Relaxed point defects in Ac3SbAsTe2Cs (P2/m)

Each is one defect in a periodic cell, named by the atoms that it adds and removes. Nearby atoms may have rearranged, and its site needn't be the most stable one. Unless it was free, the lattice is the bulk crystal's, which may come from another functional.

As in place of one Ac atom (Ac17As7Cs6Sb6Te12, charge -2), relaxed in r2SCAN+rVV10:
48
Lattice="8.2203 4.7384 -0.0027 -8.2203 9.4767 0.0027 5.4748 0 16.5966" pbc="T T T"
Ac -0.011 0.073 0.011
Ac 4.138 7.042 0.025
As 5.025 3.429 0.599
As -1.327 2.437 1.871
Sb 2.672 4.732 1.874
As -1.365 7.089 1.855
Sb -5.496 9.469 1.875
Sb 2.744 9.452 1.887
As -1.179 11.81 1.892
Ac 5.564 4.756 3.59
Ac -2.692 9.492 3.627
Ac 1.341 2.331 3.744
Ac -2.645 4.745 3.699
Ac 1.301 7.099 3.783
Ac 1.351 11.869 3.805
Te 4.147 2.391 5.558
Te -4.057 7.116 5.606
Te 4.132 7.095 5.569
Te 0.009 4.712 5.692
Te 8.178 4.746 5.688
Te -0.03 9.465 5.668
Cs 2.704 4.707 8.292
Cs 10.94 4.727 8.293
Cs -1.376 7.096 8.284
Cs 6.812 7.073 8.273
Cs 2.694 9.455 8.283
Cs -1.384 11.801 8.292
Te 5.432 4.695 10.884
Te -2.765 9.408 10.913
Te 5.457 9.453 10.864
Te 9.463 7.026 11.006
Te 1.296 7.096 10.999
Te 1.329 11.812 11.008
Ac 4.101 2.321 12.764
Ac 4.119 7.1 12.791
Ac 4.141 11.771 12.844
Ac 8.1 9.456 12.878
Ac 8.049 4.633 12.953
Ac -0.115 9.514 12.986
As 6.595 2.342 14.592
Sb 2.683 4.713 14.676
Sb 10.917 4.65 14.711
As 6.823 7.075 14.721
Sb 2.738 9.436 14.691
As 6.804 11.816 14.725
Ac 5.471 4.692 16.537
Ac 1.346 7.144 16.588
Ac 5.448 9.459 16.562

As in place of one Ac atom (Ac17As7Cs6Sb6Te12, charge +1, atomic moments summing to 0.4 μB), loosely relaxed in r2SCAN+rVV10:
48
Lattice="8.2203 4.7384 -0.0027 -8.2203 9.4767 0.0027 5.4748 0 16.5966" pbc="T T T"
Ac -0.034 4.755 0.034
Ac -4.103 7.085 0.011
Ac 4.117 7.111 0.005
Ac -0.006 9.53 0.057
Ac -0.074 14.102 0.064
Sb 2.856 4.476 1.65
As -1.34 7.088 1.848
Sb -5.444 9.598 1.764
As -1.341 2.36 1.853
Sb 2.758 9.462 1.921
As -1.128 11.822 1.993
Ac 5.623 4.647 3.659
Ac -2.653 4.715 3.735
Ac -2.572 9.542 3.664
Ac 1.296 2.363 3.804
Ac 1.32 7.062 3.771
Ac 1.366 11.857 3.845
Te 4.131 2.352 5.548
Te 4.134 7.025 5.509
Te -3.992 7.164 5.548
Te 0.083 9.437 5.649
Te 0.023 4.731 5.686
Te 8.241 4.743 5.695
Cs 6.839 2.373 8.29
Cs 2.766 4.723 8.294
Cs -1.336 7.122 8.305
Cs 6.818 7.082 8.301
Cs -5.466 9.462 8.291
Cs 2.776 9.481 8.273
Te -2.752 9.49 10.938
Te 5.456 9.486 10.932
Te 5.418 4.743 11.011
Te 1.37 7.114 11.041
Te 9.562 7.085 11.029
Te 1.307 11.849 11.045
Ac 4.106 2.328 12.804
Ac 4.16 7.153 12.841
Ac 4.138 11.86 12.799
Ac 8.132 4.762 12.911
Ac -0.084 9.439 12.884
Ac 8.111 9.484 12.892
Sb 2.737 4.745 14.685
Sb 10.901 4.701 14.747
As 6.799 7.124 14.748
As 6.82 11.832 14.735
As 6.775 2.286 14.833
Sb 2.559 9.729 14.927
As 8.68 2.082 16.474

As in place of one Ac atom (Ac17As7Cs6Sb6Te12, charge +5, atomic moments summing to 0.4 μB), relaxed in r2SCAN+rVV10:
48
Lattice="8.2203 4.7384 -0.0027 -8.2203 9.4767 0.0027 5.4748 0 16.5966" pbc="T T T"
Ac -0.073 4.767 0.011
Ac -4.144 6.971 0.009
Ac 0.009 14.202 0.033
As 2.831 2.357 0.235
Sb -5.394 9.528 1.743
As -1.331 11.791 1.747
As -1.35 2.324 1.81
Sb 2.771 4.631 1.766
As -1.414 7.111 1.751
Sb 2.725 9.441 1.867
Ac -2.667 4.668 3.732
Ac 5.54 4.731 3.743
Ac -2.654 9.432 3.715
Ac 1.294 2.333 3.828
Ac 1.243 7.05 3.803
Ac 1.358 11.825 3.821
Te 4.135 2.32 5.501
Te -4.096 7.086 5.506
Te 4.059 7.056 5.489
Te -0.014 4.691 5.648
Te 8.216 4.675 5.61
Te 0.032 9.464 5.58
Cs 6.837 7.039 8.248
Cs -1.309 11.744 8.219
Cs 2.739 4.673 8.256
Cs -1.323 7.063 8.267
Cs 2.735 9.437 8.274
Cs 2.733 14.152 8.263
Te 5.554 4.539 10.854
Te -2.685 9.445 10.915
Te 5.465 9.413 10.932
Te 9.603 7.007 11.036
Te 1.416 7.124 11.113
Te 1.405 11.706 11.156
Ac 4.321 6.878 12.612
Ac 4.28 11.837 12.704
Ac 4.125 2.308 12.75
Ac 8.174 4.667 12.847
Ac 8.157 9.415 12.823
Ac -0.134 9.381 12.851
Sb 2.757 4.725 14.641
Sb 10.972 4.606 14.749
As 6.811 7.057 14.695
As 6.83 11.794 14.749
As 6.832 2.323 14.78
Sb 2.753 11.557 16.112
Ac 9.615 7.097 16.588
Ac 5.591 9.337 16.557

As in place of one Ac atom (Ac17As7Cs6Sb6Te12, charge +3, atomic moments summing to 0.3 μB), relaxed in r2SCAN+rVV10:
48
Lattice="8.2203 4.7384 -0.0027 -8.2203 9.4767 0.0027 5.4748 0 16.5966" pbc="T T T"
Ac 0.024 14.174 0.001
As 2.648 2.35 0.259
As -1.346 2.322 1.792
Sb 2.749 4.729 1.799
As -1.371 7.12 1.752
Sb -5.404 9.411 1.788
Sb 2.743 9.474 1.829
As -1.251 11.806 1.811
Ac -2.656 4.683 3.706
Ac 5.54 4.717 3.705
Ac -2.651 9.432 3.688
Ac 1.312 2.326 3.769
Ac 1.293 7.064 3.783
Ac 1.387 11.827 3.83
Te 4.141 2.321 5.514
Te 4.109 7.068 5.521
Te 0.008 4.696 5.634
Te 8.215 4.696 5.628
Te -4.056 7.079 5.553
Te 0.035 9.454 5.592
Cs 6.845 7.046 8.237
Cs 2.732 4.681 8.262
Cs -1.298 7.058 8.273
Cs 2.745 9.44 8.266
Cs -1.314 11.751 8.265
Cs 2.752 14.142 8.282
Te 5.51 4.595 10.889
Te 5.478 9.419 10.889
Te 9.579 6.994 11.009
Te -2.68 9.392 10.963
Te 1.397 7.117 11.063
Te 1.409 11.725 11.114
Ac 4.128 2.289 12.747
Ac 4.266 6.959 12.675
Ac 8.167 9.413 12.818
Ac 4.26 11.777 12.769
Ac 8.151 4.653 12.871
Ac -0.092 9.396 12.892
Sb 2.759 4.704 14.62
As 6.756 2.317 14.659
Sb 10.96 4.573 14.74
As 6.826 7.06 14.68
As 6.863 11.786 14.713
Sb 2.634 11.536 16.247
Ac 5.564 9.355 16.52
Ac 5.42 4.744 16.589
Ac 1.388 7.021 16.558
Ac 9.607 7.085 16.565

As in place of one Ac atom (Ac17As7Cs6Sb6Te12, charge -1, atomic moments summing to 0.4 μB), relaxed in r2SCAN+rVV10:
48
Lattice="8.2203 4.7384 -0.0027 -8.2203 9.4767 0.0027 5.4748 0 16.5966" pbc="T T T"
Ac 4.109 7.095 -0.002
As 4.88 3.154 0.501
Sb 2.781 4.666 1.821
As -1.35 2.391 1.862
As -1.344 7.092 1.855
Sb -5.47 9.494 1.869
Sb 2.727 9.469 1.887
As -1.276 11.916 1.854
Ac -2.699 9.468 3.643
Ac -2.642 4.743 3.69
Ac 5.559 4.762 3.664
Ac 1.341 2.325 3.755
Ac 1.314 7.085 3.763
Ac 1.347 11.89 3.786
Te 4.146 2.374 5.56
Te -4.092 7.12 5.578
Te 4.127 7.109 5.572
Te -0.01 9.463 5.619
Te 0.014 4.711 5.668
Te 8.195 4.744 5.695
Cs 2.699 4.707 8.304
Cs 10.945 4.731 8.309
Cs -1.369 7.111 8.275
Cs 6.821 7.081 8.288
Cs 2.692 9.475 8.292
Cs -1.377 11.792 8.303
Te 5.419 4.697 10.912
Te -2.765 9.415 10.935
Te 5.463 9.465 10.875
Te 9.47 7.028 11.032
Te 1.304 7.111 11.011
Te 1.333 11.832 11.028
Ac 4.103 2.323 12.779
Ac 4.122 7.121 12.793
Ac 4.148 11.778 12.84
Ac 8.049 4.645 12.95
Ac 8.112 9.468 12.87
Ac -0.101 9.518 12.969
As 6.603 2.359 14.611
Sb 2.7 4.726 14.678
As 6.822 7.091 14.735
Sb 2.732 9.467 14.715
As 6.806 11.827 14.737
Sb 10.908 4.624 14.805
Ac 5.477 4.686 16.538
Ac 5.45 9.451 16.542
Ac 5.525 0.078 16.576
Ac 1.355 7.148 16.582

Sb in place of one Cs atom (Ac18As6Cs5Sb7Te12, charge +2), relaxed in r2SCAN+rVV10:
48
Lattice="8.2203 4.7384 -0.0027 -8.2203 9.4767 0.0027 5.4748 0 16.5966" pbc="T T T"
Ac -0.032 4.763 0.042
Ac 4.126 7.119 0.004
Ac -0.021 9.458 0.049
Ac -4.071 11.85 0.036
Ac 8.185 4.748 0.06
Ac -4.072 7.093 0.053
As -1.358 2.375 1.796
Sb 2.74 4.739 1.844
As -1.352 7.109 1.8
Sb -5.483 9.472 1.85
As -1.347 11.838 1.798
Sb 2.731 9.472 1.855
Ac -2.677 4.745 3.724
Ac 5.572 4.728 3.733
Ac -2.682 9.485 3.748
Ac 1.311 2.364 3.806
Ac 1.307 7.107 3.791
Ac 1.312 11.852 3.815
Te 4.104 2.367 5.532
Te -4.103 7.12 5.538
Te 4.12 7.1 5.531
Te -0.008 4.742 5.642
Te 0.001 9.464 5.649
Te 8.259 4.74 5.661
Cs 6.802 2.388 8.153
Cs 2.768 4.737 8.212
Cs -1.417 7.089 8.184
Cs 6.841 7.077 8.211
Cs 2.786 9.496 8.196
Sb 10.882 4.728 9.551
Te -2.923 9.468 10.755
Te 5.53 4.692 10.876
Te 9.69 6.923 10.858
Te 5.529 9.477 10.861
Te 1.454 12.012 10.862
Te 1.263 7.179 10.972
Ac 4.162 7.102 12.698
Ac 4.246 2.423 12.888
Ac 8.094 9.543 12.929
Ac 4.232 11.776 12.869
Ac 8.052 4.759 13.011
Ac -0.105 9.418 13
Sb 2.737 4.75 14.625
Sb 10.983 4.728 14.613
Sb 2.723 9.458 14.643
As 6.855 2.34 14.668
As 6.822 7.137 14.663
As 6.853 11.851 14.672

Sb in place of one Cs atom (Ac18As6Cs5Sb7Te12, charge +1, atomic moments summing to 0.4 μB), relaxed in r2SCAN+rVV10:
48
Lattice="8.2203 4.7384 -0.0027 -8.2203 9.4767 0.0027 5.4748 0 16.5966" pbc="T T T"
Ac 8.195 4.745 0.029
Ac -0.021 4.755 0.017
Ac -4.079 7.102 0.018
Ac -0.016 9.464 0.015
Ac -4.087 11.847 0.016
As -1.357 2.372 1.794
Sb 2.737 4.738 1.84
As -1.348 7.107 1.807
Sb -5.487 9.472 1.84
Sb 2.735 9.47 1.848
As -1.347 11.839 1.797
Ac -2.672 4.738 3.709
Ac 5.56 4.735 3.712
Ac -2.687 9.481 3.726
Ac 1.318 2.365 3.793
Ac 1.315 7.099 3.78
Ac 1.319 11.853 3.802
Te 4.118 2.371 5.514
Te -4.094 7.109 5.515
Te 4.126 7.105 5.542
Te -0.007 4.736 5.64
Te 8.244 4.742 5.625
Te -0.003 9.464 5.628
Cs 6.813 2.401 8.152
Cs 2.769 4.703 8.207
Cs -1.437 7.11 8.194
Cs 6.874 7.06 8.209
Cs 2.761 9.522 8.197
Sb 10.897 4.727 9.978
Te -2.652 9.498 10.792
Te 5.522 4.697 10.883
Te 9.578 7.124 10.909
Te 5.501 9.496 10.863
Te 1.3 11.807 10.905
Te 1.292 7.133 10.969
Ac 4.154 7.106 12.701
Ac 4.215 2.376 12.827
Ac 4.189 11.844 12.791
Ac 8.094 9.524 12.911
Ac 8.095 4.752 12.953
Ac -0.087 9.432 12.973
Sb 2.743 4.74 14.634
Sb 10.974 4.728 14.637
Sb 2.753 9.479 14.642
As 6.836 2.366 14.673
As 6.824 7.11 14.66
As 6.831 11.843 14.67
Ac 9.593 7.111 16.587

Sb in place of one Ac atom (Ac17As6Cs6Sb7Te12, charge -2), relaxed in r2SCAN+rVV10:
48
Lattice="8.2203 4.7384 -0.0027 -8.2203 9.4767 0.0027 5.4748 0 16.5966" pbc="T T T"
Ac -0.06 4.735 0.031
Ac 4.15 7.096 0.014
Ac -0.032 9.468 0.026
Sb 2.685 4.734 1.883
As -1.401 7.104 1.888
Sb -5.565 9.479 1.932
Sb 2.689 9.488 1.905
As -1.506 2.538 1.971
As -1.505 11.687 1.977
Ac 5.562 4.725 3.59
Ac 1.165 2.391 3.735
Ac -2.733 9.452 3.744
Ac 1.147 11.825 3.732
Ac -2.733 4.767 3.76
Ac 1.27 7.099 3.793
Te 4.015 2.4 5.548
Te -4.265 7.116 5.624
Te 4.078 7.071 5.594
Te 8.143 4.744 5.676
Te -0.048 4.762 5.734
Te -0.072 9.448 5.712
Cs 6.802 2.372 8.276
Cs 2.739 4.738 8.295
Cs 10.922 4.765 8.286
Cs -1.443 7.116 8.311
Cs 6.813 7.091 8.294
Cs 2.694 9.45 8.291
Te 5.493 4.71 10.909
Te -2.715 9.486 10.937
Te 5.455 9.489 10.88
Te 1.339 7.122 11.007
Te 9.593 7.109 10.988
Te 1.358 11.815 11
Ac 4.208 7.097 12.799
Ac 8.136 9.453 12.848
Ac 4.173 2.348 12.868
Ac 8.195 4.752 12.883
Ac 4.17 11.876 12.853
Ac -0.06 9.477 12.951
As 6.869 2.535 14.701
Sb 10.99 4.744 14.737
Sb 2.712 4.758 14.683
As 6.807 7.104 14.727
Sb 2.779 9.458 14.673
As 6.847 11.657 14.682
Sb -1.658 9.518 16.043
Ac 1.293 7.15 16.564
Ac 1.401 11.824 16.592

Cs in place of one Te atom (Ac18As6Cs7Sb6Te11, charge +3), loosely relaxed in r2SCAN+rVV10:
48
Lattice="8.2203 4.7384 -0.0027 -8.2203 9.4767 0.0027 5.4748 0 16.5966" pbc="T T T"
As -1.432 2.484 1.726
As -1.293 6.977 1.825
As -1.395 11.851 1.919
Sb 2.723 4.705 1.956
Sb -5.484 9.531 1.99
Sb 2.724 9.473 1.955
Ac 5.681 4.961 3.371
Ac -2.479 9.214 3.387
Ac 0.979 2.389 3.524
Ac -2.719 4.785 3.793
Ac 1.264 11.864 3.82
Ac 1.338 7.086 3.862
Te 4.173 6.924 5.575
Te -4.087 7.307 5.588
Te 0.09 4.639 5.703
Te 8.118 4.766 5.664
Te -0.175 9.54 5.692
Cs 4.222 2.333 5.869
Cs 2.758 9.46 8.248
Cs -1.375 7.075 8.295
Cs 6.835 7.122 8.326
Cs 2.599 4.939 8.495
Cs -1.087 11.835 8.506
Cs 2.591 14.008 8.488
Te 5.489 4.727 10.889
Te -2.729 9.461 10.894
Te 5.472 9.491 10.889
Te 9.583 7.086 10.988
Te 1.324 7.173 11.028
Te 1.401 11.801 11.11
Ac 4.165 7.124 12.745
Ac 4.179 2.357 12.766
Ac 8.148 9.477 12.797
Ac 4.215 11.831 12.815
Ac 8.15 4.733 12.866
Ac -0.086 9.473 12.907
As 6.83 2.361 14.745
Sb 2.731 4.745 14.668
Sb 10.969 4.75 14.722
As 6.828 7.125 14.71
Sb 2.752 9.46 14.734
As 6.854 11.824 14.776
Ac 5.501 4.768 16.47
Ac 9.508 7.143 16.498
Ac -2.678 9.442 16.472
Ac 5.533 9.454 16.526
Ac 1.345 7.071 16.556
Ac 1.375 11.843 16.578

Cs in place of one As atom (Ac18As5Cs7Sb6Te12, charge +4), relaxed in r2SCAN+rVV10:
48
Lattice="8.2203 4.7384 -0.0027 -8.2203 9.4767 0.0027 5.4748 0 16.5966" pbc="T T T"
As -1.354 2.288 1.869
Sb 2.797 4.712 1.9
As -1.372 7.164 1.874
Sb -5.513 9.43 1.924
Sb 2.669 9.527 1.93
Cs -1.404 11.896 1.983
Ac -2.58 4.69 3.639
Ac 1.339 2.345 3.805
Ac 1.237 7.122 3.786
Ac 5.319 5.175 4.038
Ac -2.834 9.059 3.995
Ac 1.729 11.777 4.173
Te 4.305 2.35 5.357
Te 8.163 4.63 5.539
Te 0.001 4.711 5.644
Te -0.086 9.549 5.597
Te 3.95 7.39 5.725
Te -3.909 6.859 5.95
Cs 2.749 4.719 8.246
Cs 2.723 0.041 8.312
Cs 6.836 2.371 8.304
Cs 6.828 7.138 8.27
Cs -1.153 7.086 8.411
Cs 2.594 9.45 8.502
Te 5.47 4.75 10.87
Te 9.537 7.152 10.938
Te -2.73 9.468 10.914
Te 5.491 9.48 10.939
Te 1.36 11.849 11.04
Te 1.395 7.062 11.082
Ac 4.1 2.39 12.657
Ac 8.166 4.778 12.712
Ac 4.186 7.093 12.755
Ac -0.048 9.444 12.767
Ac 8.161 9.462 12.834
Ac 4.193 11.842 12.801
As 6.747 2.471 14.58
Sb 2.748 4.733 14.705
As 6.896 7.006 14.688
Sb 10.967 4.697 14.76
Sb 2.758 9.538 14.811
As 6.768 11.858 14.837
Ac 5.613 0.289 16.319
Ac 9.206 2.392 16.308
Ac 5.664 9.163 16.345
Ac 5.455 4.777 16.569
Ac 1.317 7.106 16.558
Ac 9.632 7.092 16.587

Cs in place of one Sb atom (Ac18As6Cs7Sb5Te12, charge +4), loosely relaxed in r2SCAN+rVV10:
48
Lattice="8.2203 4.7384 -0.0027 -8.2203 9.4767 0.0027 5.4748 0 16.5966" pbc="T T T"
As -1.268 2.324 1.867
Sb 2.73 4.615 1.906
As -1.395 7.127 1.854
Sb 2.699 9.56 1.904
As -1.3 11.833 1.868
Cs -5.578 9.565 2.301
Ac 5.589 4.706 3.681
Ac -2.723 4.789 3.679
Ac 1.42 7.061 3.773
Ac -2.272 9.39 3.874
Ac 1.008 2.759 4.088
Ac 1.13 11.505 4.054
Te 4.04 2.197 5.309
Te -4.187 7.253 5.394
Te 8.343 4.725 5.527
Te 4.184 7.093 5.536
Te -0.2 5.027 5.829
Te 0.093 9.253 5.97
Cs 2.751 0.013 8.287
Cs 6.822 2.417 8.278
Cs 2.723 4.767 8.268
Cs 6.869 7.097 8.275
Cs 2.876 9.457 8.375
Cs -1.51 7.1 8.477
Te 5.459 4.788 10.857
Te -2.744 9.488 10.928
Te 9.579 7.111 10.979
Te 5.499 9.434 10.98
Te 1.353 11.848 11.018
Te 1.358 7.102 11.051
Ac 4.184 2.405 12.653
Ac 4.167 11.832 12.717
Ac 8.104 4.768 12.766
Ac 4.168 7.094 12.78
Ac 8.157 9.448 12.843
Ac -0.077 9.469 12.862
Sb 10.936 4.819 14.585
Sb 2.775 4.653 14.674
As 6.848 7.089 14.75
As 6.875 2.328 14.81
Sb 2.696 9.481 14.769
As 6.862 11.905 14.832
Ac 9.681 2.543 16.382
Ac 13.532 4.759 16.407
Ac 1.482 6.926 16.42
Ac 5.486 9.482 16.541
Ac 5.513 4.685 16.551
Ac 9.517 7.106 16.565

Cs in place of one Ac atom (Ac17As6Cs7Sb6Te12, charge -2), relaxed in r2SCAN+rVV10:
48
Lattice="8.2203 4.7384 -0.0027 -8.2203 9.4767 0.0027 5.4748 0 16.5966" pbc="T T T"
Ac 4.094 2.376 0.047
Ac -0.005 4.703 0.036
Ac 0.001 9.474 0.001
Ac -0.019 0.052 0.06
As 6.708 7.118 1.713
Sb 2.778 4.793 1.825
As -1.335 7.084 1.83
Sb -5.438 9.409 1.819
As -1.355 11.847 1.825
Sb 2.716 9.481 1.897
Ac -2.63 4.715 3.707
Ac 5.571 4.714 3.744
Ac -2.678 9.494 3.735
Ac 1.294 7.055 3.79
Ac 1.295 11.89 3.806
Cs 1.287 2.396 4.037
Te -4.118 7.106 5.557
Te 4.133 7.102 5.571
Te 0.045 9.46 5.631
Te 4.394 2.325 5.719
Te 8.097 4.489 5.844
Te -0.195 5.032 5.864
Cs 2.732 4.707 8.23
Cs 6.879 7.098 8.231
Cs -1.464 7.293 8.326
Cs -5.488 9.48 8.259
Cs 2.74 9.48 8.252
Cs -1.279 11.701 8.409
Te 5.486 9.491 10.847
Te 5.492 4.727 10.871
Te 1.342 7.129 10.966
Te 9.577 7.1 10.981
Te -2.766 9.48 10.964
Te 1.376 11.828 11.031
Ac 4.167 2.378 12.797
Ac 4.181 7.117 12.752
Ac 8.131 9.486 12.848
Ac 4.183 11.833 12.821
Ac 8.135 4.738 12.879
Ac -0.089 9.471 12.908
Sb 2.755 4.76 14.625
As 6.83 2.369 14.707
Sb 10.968 4.724 14.656
As 6.803 7.121 14.656
Sb 2.75 9.469 14.679
As 6.83 11.822 14.695
Ac 1.377 7.081 16.594
Ac 9.572 7.127 16.567

Cs in place of one Ac atom (Ac17As6Cs7Sb6Te12, charge -1, atomic moments summing to 0.5 μB), relaxed in r2SCAN+rVV10:
48
Lattice="8.2203 4.7384 -0.0027 -8.2203 9.4767 0.0027 5.4748 0 16.5966" pbc="T T T"
Ac -0.026 0.049 0.045
Ac -0.019 4.704 0.026
Ac -4.102 11.84 0.016
As 6.703 7.118 1.702
Sb 2.779 4.787 1.84
As -1.334 7.087 1.826
Sb -5.444 9.431 1.838
As -1.354 11.848 1.821
Sb 2.722 9.477 1.889
Ac -2.63 4.719 3.712
Ac -2.661 9.489 3.738
Ac 5.603 4.72 3.753
Ac 1.276 7.078 3.824
Ac 1.286 11.869 3.82
Cs 1.289 2.386 4.042
Te -4.121 7.114 5.541
Te 4.132 7.1 5.554
Te 4.409 2.334 5.698
Te 0.038 9.47 5.654
Te 8.105 4.487 5.849
Te -0.194 5.032 5.859
Cs 2.733 4.706 8.228
Cs 6.876 7.098 8.236
Cs -1.473 7.292 8.341
Cs -5.479 9.481 8.26
Cs 2.746 9.475 8.253
Cs -1.282 11.7 8.424
Te 5.482 4.726 10.878
Te 5.478 9.491 10.853
Te 1.34 7.121 10.982
Te 9.579 7.103 10.996
Te -2.768 9.472 10.963
Te 1.375 11.827 11.036
Ac 4.189 7.119 12.735
Ac 4.177 2.372 12.779
Ac 8.116 9.484 12.839
Ac 4.186 11.83 12.807
Ac 8.133 4.734 12.868
Ac -0.09 9.47 12.9
Sb 2.738 4.762 14.644
As 6.831 2.371 14.717
Sb 10.963 4.724 14.66
As 6.801 7.114 14.666
Sb 2.747 9.464 14.68
As 6.832 11.827 14.703
Ac 9.576 7.121 16.539
Ac 1.377 7.099 16.583
Ac 5.473 9.472 16.59

Ac in place of one Te atom (Ac19As6Cs6Sb6Te11, charge +3), loosely relaxed in r2SCAN+rVV10:
48
Lattice="8.2203 4.7384 -0.0027 -8.2203 9.4767 0.0027 5.4748 0 16.5966" pbc="T T T"
As -1.308 2.402 1.811
As -1.303 11.82 1.801
Sb 2.715 4.702 1.888
As -1.31 7.099 1.876
Sb -5.48 9.502 1.927
Sb 2.752 9.483 1.938
Ac 5.644 4.727 3.282
Ac 1.257 2.357 3.735
Ac -2.635 4.788 3.66
Ac 1.342 7.088 3.734
Ac -2.605 9.432 3.665
Ac 1.285 11.86 3.78
Te 4.2 2.412 5.634
Te 0.007 4.751 5.594
Te -4.128 7.143 5.551
Te 0.055 9.423 5.621
Te 4.309 6.98 5.659
Ac 5.799 4.636 7.137
Cs 10.943 4.74 8.326
Cs -1.456 7.134 8.257
Cs 2.843 9.467 8.281
Cs 2.328 4.848 8.456
Cs 7.146 7.659 8.519
Cs -0.906 11.163 8.571
Te 5.593 4.71 10.502
Te 1.334 7.181 10.997
Te -2.759 9.423 10.968
Te 5.486 9.544 10.952
Te 9.64 7.119 11.054
Te 1.474 11.85 11.08
Ac 4.23 2.388 12.743
Ac 4.195 7.104 12.701
Ac 8.188 4.743 12.821
Ac -0.05 9.484 12.891
Ac 8.168 9.517 12.879
Ac 4.217 11.845 12.866
As 6.858 2.411 14.686
Sb 2.789 4.76 14.65
Sb 10.979 4.782 14.682
As 6.849 7.099 14.669
Sb 2.789 9.426 14.696
As 6.889 11.847 14.764
Ac 5.513 4.768 16.513
Ac 9.577 7.14 16.526
Ac -2.678 9.487 16.508
Ac 1.382 11.825 16.517
Ac 1.396 7.098 16.589
Ac 5.527 9.447 16.561

Ac in place of one Te atom (Ac19As6Cs6Sb6Te11, charge +5), relaxed in r2SCAN+rVV10:
48
Lattice="8.2203 4.7384 -0.0027 -8.2203 9.4767 0.0027 5.4748 0 16.5966" pbc="T T T"
As 6.652 7.199 1.722
As -1.206 6.93 1.813
As -1.344 11.94 1.92
Sb 2.751 4.802 1.952
Sb 2.718 9.515 1.99
Sb -5.447 9.657 2.229
Ac -2.28 9.243 3.203
Ac 0.826 2.651 3.38
Ac 5.617 4.923 3.514
Ac -2.719 4.783 3.75
Ac 1.185 11.791 3.756
Ac 1.384 7.114 3.917
Ac -4.989 10.28 5.396
Te 4.233 7.038 5.62
Te -4.066 7.343 5.647
Te 0.041 4.701 5.727
Te 8.384 4.925 5.733
Te -0.254 9.577 5.703
Cs 2.708 9.481 8.326
Cs -1.327 7.103 8.386
Cs 6.848 7.187 8.407
Cs 7.014 2.434 8.504
Cs 2.699 4.882 8.462
Cs 2.603 13.969 8.884
Te 5.508 4.758 10.939
Te 5.452 9.542 10.931
Te 9.599 7.127 11.036
Te 1.349 7.178 11.04
Te -2.691 9.49 10.965
Te 1.363 11.759 11.184
Ac 4.161 7.151 12.736
Ac 4.196 2.391 12.783
Ac 8.157 9.514 12.779
Ac 4.204 11.862 12.842
Ac 8.168 4.753 12.861
Ac -0.065 9.455 12.941
Sb 2.722 4.786 14.69
As 6.832 7.137 14.696
As 6.864 2.366 14.816
Sb 10.986 4.78 14.754
Sb 2.752 9.494 14.833
As 6.869 11.868 14.822
Ac 5.517 4.789 16.407
Ac 5.602 9.457 16.449
Ac 9.489 7.169 16.461
Ac -2.699 9.481 16.51
Ac 9.589 2.433 16.577
Ac 1.357 7.077 16.555

Ac in place of one Te atom (Ac19As6Cs6Sb6Te11, charge +4, atomic moments summing to 0.2 μB), relaxed in r2SCAN+rVV10:
48
Lattice="8.2203 4.7384 -0.0027 -8.2203 9.4767 0.0027 5.4748 0 16.5966" pbc="T T T"
As -1.244 6.961 1.816
As 6.661 7.127 1.802
Sb 2.73 4.819 1.909
As -1.3 11.941 1.87
Sb 2.716 9.521 1.97
Sb -5.427 9.645 2.215
Ac -2.256 9.318 3.231
Ac 0.868 2.638 3.425
Ac 5.526 4.761 3.646
Ac -2.707 4.761 3.727
Ac 1.219 11.81 3.754
Ac 1.375 7.123 3.893
Ac -4.949 10.298 5.472
Te 4.194 7.077 5.621
Te -4.033 7.315 5.628
Te 0.005 4.738 5.718
Te 8.376 4.93 5.73
Te -0.172 9.566 5.706
Cs 2.717 9.484 8.312
Cs 6.971 2.448 8.436
Cs 2.719 4.847 8.402
Cs -1.32 7.119 8.37
Cs 6.833 7.192 8.382
Cs 2.573 13.956 8.883
Te 5.508 4.759 10.927
Te -2.7 9.501 10.944
Te 5.457 9.541 10.924
Te 9.596 7.128 11.027
Te 1.355 7.166 11.021
Te 1.339 11.757 11.169
Ac 4.163 7.146 12.738
Ac 4.196 2.397 12.785
Ac 8.163 9.512 12.787
Ac 4.197 11.869 12.831
Ac 8.16 4.758 12.872
Ac -0.075 9.451 12.934
Sb 2.722 4.792 14.693
Sb 10.991 4.783 14.744
As 6.836 7.139 14.703
As 6.857 2.372 14.806
Sb 2.75 9.499 14.81
As 6.864 11.873 14.808
Ac 5.509 4.787 16.442
Ac 9.517 7.163 16.499
Ac 5.597 9.469 16.458
Ac 9.588 2.437 16.578
Ac 1.361 7.098 16.576
Ac -2.708 9.493 16.553

Ac in place of one As atom (Ac19As5Cs6Sb6Te12, charge +4), loosely relaxed in r2SCAN+rVV10:
48
Lattice="8.2203 4.7384 -0.0027 -8.2203 9.4767 0.0027 5.4748 0 16.5966" pbc="T T T"
Ac -0.012 4.788 0.002
Ac -4.065 7.105 0.018
Ac 4.225 7.12 0.02
Ac -2.618 11.772 1.617
As -1.208 2.389 1.889
Sb 3.019 4.623 1.852
As -1.263 7.105 1.901
Sb -5.238 9.588 1.882
Sb 2.823 9.48 1.958
Ac -2.567 4.729 3.727
Ac 1.479 2.392 3.819
Ac 1.404 7.078 3.803
Ac 1.354 11.84 3.874
Ac 5.661 5.234 4.044
Ac -2.628 8.949 4.095
Te 4.58 2.38 5.155
Te 0.084 4.706 5.647
Te 8.399 4.805 5.73
Te 0.119 9.431 5.72
Te 4.065 7.309 5.752
Te 4.051 11.596 5.793
Cs 2.782 4.663 8.227
Cs 6.875 2.389 8.294
Cs 6.796 7.185 8.308
Cs -5.426 9.457 8.336
Cs -1.268 7.017 8.356
Cs 2.616 9.484 8.51
Te 5.397 4.766 10.878
Te 9.425 7.122 10.899
Te -2.744 9.452 10.886
Te 5.472 9.497 10.981
Te 1.395 7.064 11.075
Te 1.333 11.85 11.167
Ac 3.976 2.358 12.594
Ac 8.059 4.821 12.712
Ac 4.174 7.136 12.815
Ac -0.111 9.373 12.769
Ac 4.21 11.851 12.844
Ac 8.153 9.481 12.872
As 6.382 2.393 14.486
Sb 2.764 4.748 14.695
As 6.906 7.045 14.763
As 6.845 11.87 14.835
Sb 10.991 4.638 14.866
Sb 2.793 9.641 14.968
Ac 8.84 2.44 15.888
Ac 5.625 0.14 16.528
Ac 5.737 9.282 16.508
